Relaxed surfaces of RuB2 (P63/mmc)

Miller indices refer to the conventional cell with roughly a = 2.9 Å, c = 7.3 Å. A slab's termination, or an adsorbate's site, needn't be the most stable one. Unless it was free, the lattice is the bulk crystal's, which may come from another functional.

A (10-10) slab (16 B and 8 Ru atoms), relaxed in r2SCAN:
24
Lattice="2.913 0 0 0 7.2401 0 0 0 22.8291" pbc="T T F"
Ru 1.456 1.81 7.347
B 1.456 4.003 7.353
B 1.456 6.858 7.353
B 0 0.363 7.93
B 0 3.257 7.93
Ru 0 5.43 8.111
B 0 3.985 9.73
B 0 6.875 9.73
Ru 0 1.81 9.757
B 1.456 0.389 10.568
B 1.456 3.231 10.568
Ru 1.456 5.43 10.586
Ru 1.456 1.81 12.243
B 1.456 4.009 12.261
B 1.456 6.851 12.261
B 0 0.365 13.099
B 0 3.255 13.099
Ru 0 5.43 13.072
Ru 0 1.81 14.718
B 0 3.983 14.899
B 0 6.877 14.899
B 1.456 0.383 15.477
B 1.456 3.237 15.477
Ru 1.456 5.43 15.482

A (10-10) slab with H2O added as an adsorbate (48 B, 2 H, 1 O and 24 Ru atoms), relaxed in r2SCAN with the first 36 atoms held:
75
Lattice="2.913 7.2401 0 -8.739 0 0 0 0 22.8291" pbc="T T F"
Ru -7.282 1.81 6.097
Ru -4.369 1.81 6.097
Ru -1.456 1.81 6.097
B -4.369 4.003 6.103
B -1.456 4.003 6.103
B 1.456 4.003 6.103
B -4.369 6.858 6.103
B -1.456 6.858 6.103
B 1.456 6.858 6.103
B -5.826 0.363 6.68
B -2.913 0.363 6.68
B 0 0.363 6.68
B -5.826 3.257 6.68
B -2.913 3.257 6.68
B 0 3.257 6.68
Ru -5.826 5.43 6.861
Ru -2.913 5.43 6.861
Ru 0 5.43 6.861
Ru -5.826 1.81 8.507
Ru -2.913 1.81 8.507
Ru 0 1.81 8.507
B -5.826 3.985 8.48
B -2.913 3.985 8.48
B 0 3.985 8.48
B -5.826 6.875 8.48
B -2.913 6.875 8.48
B 0 6.875 8.48
B -7.282 0.389 9.318
B -4.369 0.389 9.318
B -1.456 0.389 9.318
B -7.282 3.231 9.318
B -4.369 3.231 9.318
B -1.456 3.231 9.318
Ru -4.369 5.43 9.336
Ru -1.456 5.43 9.336
Ru 1.456 5.43 9.336
Ru -7.284 1.807 10.991
Ru -4.366 1.809 10.992
Ru -1.457 1.809 10.991
B -4.369 4.008 11.01
B -1.458 4.007 11.008
B 1.457 4.007 11.01
B -4.373 6.851 11.012
B -1.451 6.854 11.013
B 1.455 6.854 11.016
B -5.826 0.364 11.844
B -5.823 3.251 11.845
B -2.911 3.253 11.848
B -0.003 3.253 11.84
Ru -5.828 5.429 11.821
Ru -2.913 5.43 11.819
Ru 0 5.431 11.82
B -2.91 0.363 11.868
B -0.004 0.363 11.861
Ru -5.822 1.802 13.459
Ru -2.911 1.819 13.475
Ru -0.002 1.816 13.468
B -5.821 3.965 13.647
B -2.914 3.994 13.632
B -0.005 3.979 13.616
B -5.859 6.881 13.648
B -2.914 6.875 13.653
B 0.034 6.894 13.683
B -7.294 0.373 14.224
B -4.36 0.386 14.223
B -7.284 3.218 14.222
B -4.364 3.235 14.23
B -1.459 3.239 14.225
Ru -4.38 5.429 14.225
Ru -1.448 5.429 14.225
Ru 1.456 5.378 14.222
B -1.457 0.4 14.449
O -1.366 0.606 16.049
H -0.942 1.472 16.196
H 2.155 7.149 16.367

A (10-10) slab with H2O added as an adsorbate (48 B, 2 H, 1 O and 24 Ru atoms), relaxed in r2SCAN with the first 36 atoms held:
75
Lattice="2.913 7.2401 0 -8.739 0 0 0 0 22.8291" pbc="T T F"
Ru -7.282 1.81 6.097
Ru -4.369 1.81 6.097
Ru -1.456 1.81 6.097
B -4.369 4.003 6.103
B -1.456 4.003 6.103
B 1.456 4.003 6.103
B -4.369 6.858 6.103
B -1.456 6.858 6.103
B 1.456 6.858 6.103
B -5.826 0.363 6.68
B -2.913 0.363 6.68
B 0 0.363 6.68
B -5.826 3.257 6.68
B -2.913 3.257 6.68
B 0 3.257 6.68
Ru -5.826 5.43 6.861
Ru -2.913 5.43 6.861
Ru 0 5.43 6.861
Ru -5.826 1.81 8.507
Ru -2.913 1.81 8.507
Ru 0 1.81 8.507
B -5.826 3.985 8.48
B -2.913 3.985 8.48
B 0 3.985 8.48
B -5.826 6.875 8.48
B -2.913 6.875 8.48
B 0 6.875 8.48
B -7.282 0.389 9.318
B -4.369 0.389 9.318
B -1.456 0.389 9.318
B -7.282 3.231 9.318
B -4.369 3.231 9.318
B -1.456 3.231 9.318
Ru -4.369 5.43 9.336
Ru -1.456 5.43 9.336
Ru 1.456 5.43 9.336
Ru -7.281 1.811 10.993
Ru -4.369 1.809 10.99
Ru -1.458 1.81 10.992
B -4.372 4.008 11.012
B -1.457 4.01 11.012
B 1.457 4.008 11.009
B -4.372 6.851 11.012
B -1.455 6.85 11.012
B 1.456 6.853 11.009
B -2.915 0.365 11.847
B -0.001 0.365 11.847
B -5.824 3.255 11.844
B 0 3.255 11.845
Ru -5.839 5.431 11.838
Ru -2.917 5.43 11.818
Ru 0.012 5.429 11.831
B -5.824 0.363 11.85
B -2.914 3.257 11.851
Ru -5.814 1.82 13.466
Ru -2.918 1.803 13.468
Ru 0.003 1.81 13.466
B -5.819 3.993 13.644
B -2.912 3.975 13.649
B 0.001 3.984 13.638
B -5.826 6.872 13.648
B -0.001 6.874 13.644
B -2.906 6.886 13.65
B -7.279 0.38 14.219
B -1.456 0.417 14.195
B -7.274 3.208 14.191
B -4.367 3.241 14.238
B -1.454 3.253 14.24
Ru -4.362 5.431 14.225
Ru -1.457 5.429 14.209
B -4.364 0.366 14.254
Ru 1.457 5.428 14.299
H 0.203 5.512 16.596
O 1.174 5.474 16.576
H 1.404 4.605 16.923

A (10-10) slab with NH3 added as an adsorbate (48 B, 3 H, 1 N and 24 Ru atoms), relaxed in r2SCAN with the first 36 atoms held:
76
Lattice="2.913 7.2401 0 -8.739 0 0 0 0 22.8291" pbc="T T F"
Ru -7.282 1.81 6.097
Ru -4.369 1.81 6.097
Ru -1.456 1.81 6.097
B -4.369 4.003 6.103
B -1.456 4.003 6.103
B 1.456 4.003 6.103
B -4.369 6.858 6.103
B -1.456 6.858 6.103
B 1.456 6.858 6.103
B -5.826 0.363 6.68
B -2.913 0.363 6.68
B 0 0.363 6.68
B -5.826 3.257 6.68
B -2.913 3.257 6.68
B 0 3.257 6.68
Ru -5.826 5.43 6.861
Ru -2.913 5.43 6.861
Ru 0 5.43 6.861
Ru -5.826 1.81 8.507
Ru -2.913 1.81 8.507
Ru 0 1.81 8.507
B -5.826 3.985 8.48
B -2.913 3.985 8.48
B 0 3.985 8.48
B -5.826 6.875 8.48
B -2.913 6.875 8.48
B 0 6.875 8.48
B -7.282 0.389 9.318
B -4.369 0.389 9.318
B -1.456 0.389 9.318
B -7.282 3.231 9.318
B -4.369 3.231 9.318
B -1.456 3.231 9.318
Ru -4.369 5.43 9.336
Ru -1.456 5.43 9.336
Ru 1.456 5.43 9.336
Ru -7.285 1.807 10.991
Ru -4.367 1.808 10.991
Ru -1.458 1.809 10.99
B -4.37 4.007 11.01
B -1.457 4.007 11.008
B 1.457 4.006 11.01
B -4.375 6.852 11.013
B -1.451 6.853 11.013
B 1.457 6.855 11.017
B -5.827 0.365 11.844
B -5.823 3.25 11.844
B -2.911 3.254 11.847
B -0.003 3.252 11.84
Ru -5.829 5.428 11.821
Ru -2.913 5.431 11.818
Ru 0.003 5.432 11.821
B -2.91 0.365 11.868
B -0.005 0.362 11.866
Ru -5.822 1.804 13.46
Ru -2.914 1.823 13.474
Ru -0.003 1.816 13.467
B -5.821 3.964 13.644
B -2.912 4 13.628
B -0.005 3.976 13.62
B -5.869 6.889 13.663
B -2.913 6.878 13.653
B 0.044 6.897 13.67
B -7.297 0.377 14.222
B -4.355 0.382 14.228
B -7.285 3.213 14.221
B -4.363 3.239 14.229
B -1.461 3.244 14.223
Ru -4.381 5.431 14.223
Ru -1.443 5.434 14.221
Ru 1.455 5.371 14.224
B -1.456 0.411 14.487
N -1.444 0.584 16.082
H -1.454 1.565 16.354
H -2.261 0.117 16.478
H -0.607 0.139 16.46

A (10-10) slab with NH3 added as an adsorbate (48 B, 3 H, 1 N and 24 Ru atoms), relaxed in r2SCAN with the first 36 atoms held:
76
Lattice="2.913 7.2401 0 -8.739 0 0 0 0 22.8291" pbc="T T F"
Ru -7.282 1.81 6.097
Ru -4.369 1.81 6.097
Ru -1.456 1.81 6.097
B -4.369 4.003 6.103
B -1.456 4.003 6.103
B 1.456 4.003 6.103
B -4.369 6.858 6.103
B -1.456 6.858 6.103
B 1.456 6.858 6.103
B -5.826 0.363 6.68
B -2.913 0.363 6.68
B 0 0.363 6.68
B -5.826 3.257 6.68
B -2.913 3.257 6.68
B 0 3.257 6.68
Ru -5.826 5.43 6.861
Ru -2.913 5.43 6.861
Ru 0 5.43 6.861
Ru -5.826 1.81 8.507
Ru -2.913 1.81 8.507
Ru 0 1.81 8.507
B -5.826 3.985 8.48
B -2.913 3.985 8.48
B 0 3.985 8.48
B -5.826 6.875 8.48
B -2.913 6.875 8.48
B 0 6.875 8.48
B -7.282 0.389 9.318
B -4.369 0.389 9.318
B -1.456 0.389 9.318
B -7.282 3.231 9.318
B -4.369 3.231 9.318
B -1.456 3.231 9.318
Ru -4.369 5.43 9.336
Ru -1.456 5.43 9.336
Ru 1.456 5.43 9.336
Ru -7.28 1.811 10.993
Ru -4.369 1.81 10.991
Ru -1.459 1.809 10.993
B -4.371 4.009 11.011
B -1.455 4.008 11.012
B 1.458 4.009 11.009
B -4.37 6.852 11.013
B -1.455 6.852 11.012
B 1.456 6.852 11.009
B -2.915 0.365 11.845
B 0 0.366 11.846
B -5.824 3.255 11.845
B 0.001 3.255 11.846
Ru -5.838 5.431 11.834
Ru -2.912 5.43 11.821
Ru 0.013 5.429 11.835
B -5.824 0.364 11.851
B -2.914 3.257 11.851
Ru -5.816 1.821 13.47
Ru -2.923 1.8 13.469
Ru 0 1.81 13.469
B -5.82 3.993 13.637
B -2.916 3.974 13.65
B 0 3.988 13.638
B -5.825 6.874 13.639
B -0.003 6.868 13.638
B -2.909 6.888 13.652
B -7.281 0.374 14.231
B -4.366 0.373 14.248
B -1.461 0.415 14.19
B -7.278 3.206 14.189
B -1.457 3.247 14.231
Ru -4.365 5.432 14.215
Ru -1.459 5.429 14.218
B -4.372 3.249 14.25
Ru 1.457 5.43 14.309
N 1.512 5.391 16.499
H -6.475 4.786 16.809
H 0.629 5.04 16.852
H 1.67 6.313 16.887
